Relaxed structures: In0.3125Al0.6875As0.6875P0.1875Sb0.125/InAs0.375P0.625 on In0.5625Al0.4375As(001)

Each layer is strained to the substrate's lattice, and an alloy is one quasirandom cell.

Bulk In0.3125Al0.6875As0.6875P0.1875Sb0.125, strained in its (001) plane (11 Al, 11 As, 5 In, 3 P and 2 Sb atoms), relaxed in r2SCAN+rVV10:
32
Lattice="8.3467 0 0 0 8.3467 0 0 0 11.4411" pbc="T T T"
In 4.146 4.206 0.724
In 0.031 4.126 0.825
Al 4.173 8.323 0.803
In 8.344 0.033 0.867
P 6.142 8.249 2.199
P 2.199 0.009 2.254
As 6.238 4.266 2.295
As 2.117 4.161 2.36
Al 2.119 2.033 3.605
Al 2.109 6.311 3.591
Al 6.239 6.332 3.618
In 6.229 2.017 3.66
As 0.013 6.282 4.958
As 4.163 6.265 4.989
As 0.125 2.073 5.069
As 4.045 2.082 5.098
Al 0.013 4.208 6.399
Al 4.161 4.188 6.385
Al 0.149 8.315 6.377
Al 4.039 8.327 6.362
P 2.109 8.259 7.731
Sb 6.254 0.02 7.783
As 6.229 4.151 7.799
As 2.112 4.263 7.752
Al 2.204 6.324 9.112
In 2.108 2.034 9.21
Al 6.129 6.179 9.228
Al 6.235 2.16 9.32
Sb 0.032 6.261 10.566
As 8.271 2.078 10.684
As 4.131 6.374 10.663
As 4.245 1.984 10.772

A superlattice of the two layers (15 Al, 28 As, 33 In, 18 P and 2 Sb atoms), relaxed in r2SCAN:
96
Lattice="8.3467 0 0 0 8.3467 0 0 0 35.2349" pbc="T T T"
In 4.18 4.185 0.799
In 8.345 4.222 0.77
In 0.008 8.287 0.857
Al 4.168 8.315 0.916
P 6.174 8.237 2.24
As 2.078 4.176 2.343
As 6.273 4.267 2.338
P 2.173 8.332 2.305
Al 2.089 2.044 3.606
Al 2.105 6.293 3.628
In 6.269 2.009 3.682
Al 6.246 6.328 3.658
As 0.014 6.275 4.995
As 4.164 6.259 5.012
As 0.136 2.075 5.11
As 4.047 2.086 5.072
Al 0.013 4.207 6.425
Al 4.163 4.177 6.389
Al 0.151 8.312 6.399
Al 4.04 8.337 6.358
P 2.116 8.262 7.733
Sb 6.249 0.024 7.793
As 6.226 4.148 7.807
As 2.118 4.261 7.755
Al 2.208 6.324 9.101
In 2.106 2.036 9.208
Al 6.127 6.176 9.229
Al 6.236 2.166 9.329
Sb 0.039 6.255 10.558
As 8.276 2.088 10.686
As 4.123 6.372 10.65
As 4.239 1.991 10.765
In 4.122 4.212 12.157
Al 4.169 8.323 12.216
In 0.001 0.035 12.293
In 0.059 4.13 12.278
P 6.132 8.252 13.596
P 2.21 0.015 13.673
As 6.23 4.281 13.69
As 2.129 4.161 13.846
In 6.198 2.03 15.034
Al 2.115 6.349 15.038
Al 6.231 6.339 15.009
Al 2.138 2.001 15.07
As 8.333 6.319 16.325
As 0.082 2.048 16.416
As 4.187 6.295 16.393
As 4.079 2.064 16.548
In 8.324 4.206 17.908
In 4.197 4.226 18.005
In 8.321 8.33 18.005
In 4.204 8.303 18.066
As 2.058 4.212 19.503
P 6.289 4.193 19.463
P 6.281 8.334 19.524
As 2.068 8.315 19.556
In 2.08 2.104 21.04
In 6.271 2.105 20.951
In 6.306 6.248 21
In 2.036 6.249 21.127
As 4.198 2.094 22.556
As 8.323 2.093 22.57
As 4.203 6.255 22.571
P 8.311 6.256 22.577
In 4.181 0.003 24.129
In 4.181 4.172 24.135
In 8.335 4.218 24.089
In 8.335 8.303 24.083
P 2.069 4.187 25.569
P 6.274 4.186 25.577
P 2.068 8.331 25.574
P 6.275 8.333 25.582
In 2.034 2.091 27.025
In 6.306 2.091 27.012
In 2.078 6.254 27.072
In 6.266 6.254 27.058
As 4.181 2.093 28.523
P 8.332 2.102 28.539
P 4.183 6.248 28.519
P 8.335 6.241 28.545
In 8.303 0.001 29.977
In 4.216 4.218 30.049
In 8.304 4.169 30.046
In 4.217 8.296 30.014
As 2.077 8.338 31.495
P 6.271 8.328 31.503
As 2.095 4.174 31.572
P 6.253 4.183 31.578
In 6.233 2.048 32.995
In 6.282 6.291 33.038
In 2.121 2.048 33.086
In 2.061 6.29 33.093
P 8.337 6.28 34.536
As 8.324 2.058 34.558
As 4.179 6.387 34.622
As 4.204 1.947 34.668
